Relaxed structures from a DFT study of N on As's site at the antiphase boundary on (110) in InAs (F-43m)

They can include metastable forms and reference structures, such as a clean host or a free molecule. Learned potentials proposed many of the starting structures, and made any amorphous part.

A guest at one site (As63In64N), relaxed in r2SCAN:
128
Lattice="8.6396 -6.1091 0 8.6396 6.1091 0 0 0 34.6394" pbc="T T T"
In 6.464 -2.807 1.133
As 8.63 -1.275 1.056
As 12.97 -1.275 1.056
As 4.324 -1.249 1.053
In 6.497 3.302 1.133
In 10.8 3.332 1.115
As 8.636 4.86 1.053
In 10.8 -2.784 1.181
In 8.631 -5.822 3.204
In 8.669 0.232 3.225
In 12.931 0.232 3.225
In 4.33 0.287 3.204
As 6.441 -4.313 3.32
As 6.52 1.797 3.32
As 10.8 1.8 3.28
As 10.8 -4.313 3.369
As 8.702 -1.319 5.382
As 12.898 -1.319 5.382
As 4.285 -1.144 5.412
In 10.8 3.397 5.404
As 8.675 4.966 5.412
In 6.449 -2.693 5.454
In 6.511 3.416 5.454
In 10.8 -2.978 5.711
As 6.588 -4.381 7.531
As 6.372 1.728 7.531
As 10.8 1.722 7.515
In 8.975 -5.729 7.615
N 10.8 -4.336 7.557
In 8.585 0.175 7.557
In 13.016 0.175 7.557
In 3.986 0.38 7.614
As 10.8 -3.402 9.301
In 8.663 -1.71 9.568
In 12.936 -1.71 9.568
In 4.242 -1.583 9.612
In 8.718 4.526 9.613
As 6.427 -3.172 9.652
As 6.533 2.938 9.652
As 10.8 2.859 9.687
In 2.16 1.237 11.66
As 8.664 -0.337 11.849
As 12.936 -0.338 11.849
In 6.529 1.245 11.769
In 10.8 1.21 11.819
In 15.071 1.244 11.769
As 4.342 -0.253 11.888
As 8.619 5.856 11.888
As 10.8 -3.347 13.877
As 6.467 -3.339 13.953
In 4.326 -1.789 14.042
In 8.641 -1.82 14.031
In 12.959 -1.819 14.031
As 6.493 2.77 13.953
As 10.8 2.792 13.955
In 8.635 4.32 14.042
In 6.488 1.248 16.127
In 15.112 1.248 16.127
In 2.16 1.255 16.081
In 10.8 1.253 16.123
As 4.321 -0.272 16.201
As 8.645 -0.288 16.188
As 12.955 -0.288 16.188
As 8.64 5.837 16.201
As 6.478 -3.337 18.298
As 10.8 -3.344 18.272
As 6.483 2.772 18.298
As 10.8 2.769 18.299
In 4.318 -1.805 18.368
In 8.643 -1.81 18.362
In 12.957 -1.81 18.362
In 8.642 4.304 18.368
In 2.16 1.244 20.442
As 4.32 -0.286 20.543
As 8.64 -0.292 20.54
As 12.96 -0.292 20.54
In 6.482 1.242 20.455
In 10.8 1.239 20.457
In 15.118 1.242 20.455
As 8.64 5.823 20.543
As 6.479 -3.366 22.626
As 10.8 -3.367 22.62
As 6.482 2.743 22.626
As 10.8 2.743 22.627
In 4.319 -1.842 22.707
In 8.64 -1.844 22.706
In 12.96 -1.844 22.706
In 8.641 4.267 22.707
As 4.321 -0.203 24.854
As 8.641 -0.206 24.854
As 12.96 -0.206 24.854
In 2.161 1.38 24.896
In 6.482 1.378 24.898
In 10.8 1.377 24.899
In 15.118 1.378 24.898
As 8.64 5.906 24.854
In 6.478 -2.92 26.993
In 10.8 -2.921 26.998
As 4.32 -1.335 27.036
As 8.64 -1.339 27.036
As 12.961 -1.339 27.036
In 6.482 3.189 26.993
In 10.8 3.191 26.991
As 8.641 4.774 27.036
In 8.641 -5.806 29.184
In 4.32 0.304 29.184
In 8.641 0.299 29.185
In 12.96 0.299 29.185
As 6.479 -4.285 29.265
As 10.8 -4.282 29.274
As 6.482 1.824 29.265
As 10.8 1.823 29.261
As 4.317 -1.25 31.347
As 8.641 -1.256 31.349
As 12.959 -1.256 31.349
As 8.643 4.859 31.347
In 6.477 -2.78 31.435
In 6.484 3.329 31.435
In 10.8 3.324 31.432
In 10.8 -2.786 31.455
In 8.642 -5.836 33.522
In 4.319 0.273 33.522
In 8.641 0.26 33.528
In 12.96 0.26 33.528
As 6.476 -4.313 33.59
As 10.8 -4.304 33.628
As 6.484 1.796 33.59
As 10.8 1.795 33.591

A guest at one site (As63In64N), relaxed in r2SCAN:
128
Lattice="8.6396 -6.1091 0 8.6396 6.1091 0 0 0 34.6394" pbc="T T T"
As 8.64 4.854 1.039
In 6.476 -2.754 1.121
In 10.805 -2.754 1.121
As 4.282 -1.246 1.091
As 12.999 -1.246 1.091
In 6.508 3.293 1.142
In 10.773 3.294 1.142
As 8.64 -1.234 1.163
In 8.64 -5.813 3.172
In 4.286 0.347 3.224
In 12.994 0.348 3.224
As 6.533 -4.223 3.32
As 10.747 -4.223 3.32
As 6.53 1.739 3.316
As 10.75 1.739 3.316
In 8.64 0.08 3.499
As 4.416 -1.228 5.318
N 8.64 -1.227 5.306
As 12.865 -1.228 5.317
As 8.64 4.879 5.32
In 6.792 -2.502 5.376
In 10.489 -2.503 5.376
In 6.431 3.378 5.395
In 10.85 3.377 5.395
In 8.641 -0.069 7.244
As 6.536 -4.274 7.452
As 10.745 -4.275 7.452
In 4.261 0.22 7.519
In 13.021 0.219 7.518
As 6.507 1.662 7.451
As 10.775 1.661 7.451
In 8.64 -5.923 7.558
In 4.263 -1.653 9.583
In 8.64 -1.67 9.554
In 13.018 -1.653 9.583
As 6.512 2.814 9.627
As 10.768 2.815 9.627
In 8.64 4.434 9.605
As 6.458 -3.21 9.659
As 10.822 -3.209 9.659
As 8.641 -0.298 11.826
In 2.163 1.23 11.792
In 6.472 1.208 11.789
In 10.809 1.209 11.789
In 15.118 1.229 11.792
As 4.307 -0.313 11.873
As 12.974 -0.313 11.872
As 8.641 5.813 11.871
As 6.479 -3.337 13.96
As 10.802 -3.337 13.96
In 4.315 -1.813 14.044
In 8.64 -1.809 14.005
In 12.966 -1.813 14.044
As 6.482 2.762 13.953
As 10.798 2.762 13.953
In 8.64 4.299 14.036
In 2.158 1.245 16.133
In 6.482 1.242 16.13
In 10.799 1.242 16.13
In 15.123 1.245 16.133
As 4.319 -0.286 16.203
As 8.64 -0.293 16.179
As 12.962 -0.286 16.202
As 8.64 5.819 16.202
As 6.48 -3.343 18.306
As 10.8 -3.343 18.306
As 6.481 2.763 18.305
As 10.8 2.763 18.305
In 4.319 -1.813 18.374
In 8.64 -1.811 18.361
In 12.962 -1.813 18.374
In 8.64 4.295 18.375
As 8.64 -0.295 20.545
In 2.16 1.238 20.466
In 6.481 1.236 20.465
In 10.8 1.236 20.465
In 15.121 1.238 20.466
As 4.319 -0.293 20.551
As 12.961 -0.293 20.551
As 8.64 5.816 20.551
As 6.481 -3.367 22.636
As 10.8 -3.367 22.636
As 6.481 2.739 22.636
As 10.8 2.739 22.636
In 4.319 -1.846 22.717
In 8.64 -1.843 22.717
In 12.961 -1.846 22.717
In 8.64 4.263 22.717
As 4.319 -0.205 24.864
As 8.64 -0.204 24.871
As 12.961 -0.205 24.864
In 2.16 1.379 24.908
In 6.479 1.377 24.91
In 10.801 1.377 24.91
In 15.12 1.379 24.908
As 8.64 5.905 24.863
In 6.48 -2.916 27.001
In 10.8 -2.916 27.001
As 4.319 -1.334 27.049
As 12.961 -1.334 27.049
In 6.48 3.19 27.004
In 10.8 3.19 27.004
As 8.64 4.773 27.045
As 8.64 -1.335 27.057
In 8.64 -5.806 29.192
In 4.316 0.308 29.196
In 8.64 0.299 29.218
In 12.964 0.308 29.196
As 6.484 -4.277 29.274
As 10.797 -4.277 29.274
As 6.481 1.824 29.276
As 10.799 1.824 29.276
In 6.482 -2.769 31.441
In 10.799 -2.769 31.441
As 4.315 -1.249 31.357
As 8.64 -1.236 31.405
As 12.965 -1.249 31.357
In 6.482 3.325 31.447
In 10.799 3.325 31.447
As 8.64 4.86 31.357
In 8.64 -5.821 33.523
In 4.302 0.256 33.543
In 12.978 0.256 33.543
As 6.477 -4.292 33.599
As 10.803 -4.292 33.599
In 8.64 0.28 33.604
As 6.468 1.789 33.604
As 10.813 1.789 33.604

A guest at one site (As63In64N), relaxed in r2SCAN:
128
Lattice="8.6396 -6.1091 0 8.6396 6.1091 0 0 0 34.6394" pbc="T T T"
In 6.44 -2.698 1.145
As 8.69 -1.311 1.074
As 12.913 -1.311 1.073
As 4.27 -1.144 1.094
In 6.524 3.411 1.145
In 10.802 3.367 1.097
As 8.693 4.966 1.094
In 10.802 -2.957 1.376
In 8.954 -5.565 3.165
As 6.567 -4.295 3.247
N 10.802 -4.27 3.21
In 8.598 0.293 3.161
In 13.006 0.293 3.161
In 4.011 0.544 3.165
As 6.398 1.815 3.247
As 10.802 1.808 3.243
In 10.802 -2.97 5.057
As 8.703 -1.302 5.248
As 12.902 -1.302 5.249
As 4.265 -1.126 5.235
As 8.701 4.983 5.235
In 6.445 -2.663 5.326
In 6.521 3.446 5.326
In 10.803 3.393 5.376
As 6.449 -4.369 7.447
As 10.802 -4.425 7.413
As 6.517 1.741 7.447
In 8.619 -5.954 7.538
In 8.665 0.114 7.51
In 12.94 0.114 7.51
In 4.347 0.155 7.538
As 10.802 1.725 7.489
As 10.802 -3.254 9.588
In 4.336 -1.671 9.623
In 8.627 -1.69 9.604
In 12.977 -1.69 9.604
In 8.629 4.439 9.623
As 6.469 -3.278 9.652
As 6.496 2.831 9.652
As 10.802 2.867 9.663
In 2.162 1.221 11.763
In 6.489 1.199 11.804
In 10.802 1.208 11.797
In 15.114 1.199 11.804
As 4.318 -0.307 11.889
As 8.646 -0.325 11.878
As 12.957 -0.325 11.878
As 8.645 5.802 11.889
As 6.478 -3.35 13.965
As 10.801 -3.356 13.951
As 6.484 2.759 13.965
As 10.801 2.753 13.969
In 4.317 -1.821 14.054
In 8.643 -1.825 14.051
In 12.959 -1.825 14.051
In 8.645 4.288 14.054
In 2.16 1.236 16.135
In 6.482 1.237 16.141
In 10.8 1.233 16.145
In 15.118 1.237 16.141
As 4.321 -0.294 16.213
As 8.64 -0.298 16.211
As 12.96 -0.298 16.211
As 8.639 5.815 16.213
As 6.478 -3.35 18.316
As 10.799 -3.351 18.312
As 6.48 2.759 18.316
As 10.799 2.759 18.316
In 4.319 -1.818 18.386
In 8.639 -1.82 18.385
In 12.959 -1.82 18.385
In 8.639 4.291 18.386
In 2.159 1.236 20.478
In 6.48 1.234 20.477
In 10.798 1.234 20.477
In 15.117 1.234 20.477
As 4.319 -0.295 20.561
As 8.639 -0.297 20.561
As 12.958 -0.297 20.561
As 8.638 5.814 20.561
As 6.477 -3.369 22.646
As 6.479 2.741 22.646
As 10.798 2.741 22.645
As 10.798 -3.369 22.652
In 4.318 -1.844 22.728
In 8.638 -1.846 22.729
In 12.958 -1.846 22.729
In 8.638 4.265 22.728
As 4.318 -0.2 24.873
As 8.639 -0.204 24.876
As 12.957 -0.204 24.876
In 2.158 1.383 24.93
In 6.48 1.381 24.921
In 10.798 1.379 24.918
In 15.116 1.381 24.921
As 8.638 5.909 24.873
In 6.475 -2.911 27.013
In 10.798 -2.92 27.037
In 6.482 3.198 27.013
In 10.798 3.194 27.01
As 4.316 -1.328 27.057
As 8.639 -1.334 27.06
As 12.957 -1.334 27.059
As 8.641 4.782 27.057
In 8.64 -5.79 29.2
In 4.319 0.319 29.2
In 8.64 0.307 29.206
In 12.958 0.307 29.206
As 6.475 -4.276 29.283
As 10.799 -4.268 29.323
As 6.484 1.834 29.283
As 10.799 1.834 29.285
As 8.629 -1.253 31.368
As 12.971 -1.253 31.368
As 4.324 -1.226 31.365
In 10.8 3.356 31.445
As 8.636 4.883 31.365
In 6.463 -2.784 31.462
In 10.8 -2.759 31.507
In 6.497 3.325 31.462
In 8.634 -5.799 33.53
In 4.328 0.31 33.53
In 8.666 0.252 33.549
In 12.935 0.253 33.549
As 6.442 -4.288 33.636
As 6.52 1.821 33.636
As 10.801 1.815 33.592
As 10.801 -4.285 33.683

A guest at one site (As63In64N), relaxed in r2SCAN:
128
Lattice="8.6396 -6.1091 0 8.6396 6.1091 0 0 0 34.6394" pbc="T T T"
As 4.412 -1.24 1.009
N 8.642 -1.224 1.024
As 12.872 -1.24 1.009
As 8.642 4.861 1.005
In 6.792 -2.522 1.066
In 10.493 -2.522 1.066
In 6.434 3.348 1.078
In 10.851 3.348 1.078
In 8.642 0.086 2.85
In 8.641 -5.796 3.135
In 4.282 0.364 3.091
In 13.001 0.364 3.091
As 6.534 -4.198 3.158
As 10.749 -4.198 3.158
As 6.535 1.743 3.176
As 10.748 1.743 3.175
As 4.278 -1.211 5.234
As 8.64 -1.217 5.18
As 13.003 -1.211 5.233
In 6.508 3.336 5.329
In 10.773 3.336 5.329
As 8.64 4.891 5.279
In 6.469 -2.714 5.353
In 10.812 -2.714 5.353
In 8.639 -5.948 7.54
As 6.474 -4.37 7.487
As 10.804 -4.37 7.487
In 4.301 0.127 7.52
In 8.639 0.144 7.466
In 12.977 0.126 7.52
As 6.469 1.709 7.479
As 10.809 1.709 7.479
In 4.313 -1.674 9.623
In 8.638 -1.667 9.583
In 12.964 -1.674 9.622
In 8.638 4.436 9.618
As 6.478 -3.247 9.671
As 10.799 -3.247 9.671
As 6.481 2.847 9.659
As 10.796 2.847 9.659
In 2.155 1.214 11.812
In 6.478 1.211 11.808
In 10.797 1.211 11.808
In 15.12 1.214 11.812
As 4.315 -0.309 11.893
As 8.637 -0.313 11.868
As 12.96 -0.309 11.893
As 8.637 5.795 11.894
As 6.478 -3.345 13.977
As 10.797 -3.345 13.977
In 8.637 -1.814 14.047
As 6.478 2.76 13.976
As 10.797 2.76 13.976
In 4.316 -1.817 14.061
In 12.959 -1.817 14.061
In 8.637 4.291 14.063
As 4.316 -0.292 16.221
As 8.637 -0.293 16.214
As 12.958 -0.292 16.221
In 2.157 1.241 16.153
In 6.477 1.238 16.152
In 10.797 1.238 16.152
In 15.118 1.241 16.153
As 8.637 5.817 16.222
As 6.478 -3.346 18.326
As 10.798 -3.346 18.326
As 6.479 2.76 18.326
As 10.797 2.76 18.326
In 4.317 -1.816 18.394
In 8.638 -1.814 18.392
In 12.959 -1.816 18.394
In 8.638 4.293 18.395
In 2.158 1.237 20.485
In 6.479 1.234 20.486
In 10.799 1.234 20.486
In 15.12 1.237 20.485
As 4.318 -0.295 20.571
As 8.639 -0.296 20.574
As 12.96 -0.295 20.571
As 8.639 5.814 20.571
As 6.48 -3.366 22.654
As 10.8 -3.366 22.654
In 4.318 -1.846 22.738
In 8.64 -1.843 22.747
In 12.962 -1.846 22.738
As 6.48 2.737 22.657
As 10.8 2.737 22.657
In 8.64 4.26 22.735
As 4.319 -0.203 24.883
As 8.641 -0.207 24.908
As 12.964 -0.203 24.883
In 2.158 1.379 24.925
In 6.482 1.376 24.931
In 10.801 1.376 24.931
In 15.124 1.379 24.925
As 8.641 5.901 24.881
In 6.484 -2.912 27.014
In 10.8 -2.912 27.014
In 6.485 3.188 27.025
In 10.799 3.188 27.024
As 4.318 -1.337 27.064
As 8.642 -1.333 27.099
As 12.965 -1.337 27.064
As 8.642 4.778 27.068
In 8.643 -5.784 29.204
In 4.304 0.29 29.22
In 12.981 0.29 29.22
As 6.479 -4.264 29.288
As 10.807 -4.264 29.288
In 8.643 0.309 29.275
As 6.471 1.812 29.292
As 10.815 1.812 29.292
In 6.475 -2.742 31.445
In 10.811 -2.742 31.445
As 4.28 -1.237 31.401
As 13.006 -1.237 31.401
As 8.643 4.862 31.351
As 8.643 -1.228 31.473
In 6.512 3.298 31.468
In 10.774 3.298 31.467
In 8.643 -5.804 33.499
As 6.537 -4.209 33.629
As 10.749 -4.209 33.63
In 4.284 0.351 33.551
In 13.002 0.351 33.551
As 6.532 1.74 33.625
As 10.753 1.74 33.625
In 8.643 0.078 33.826
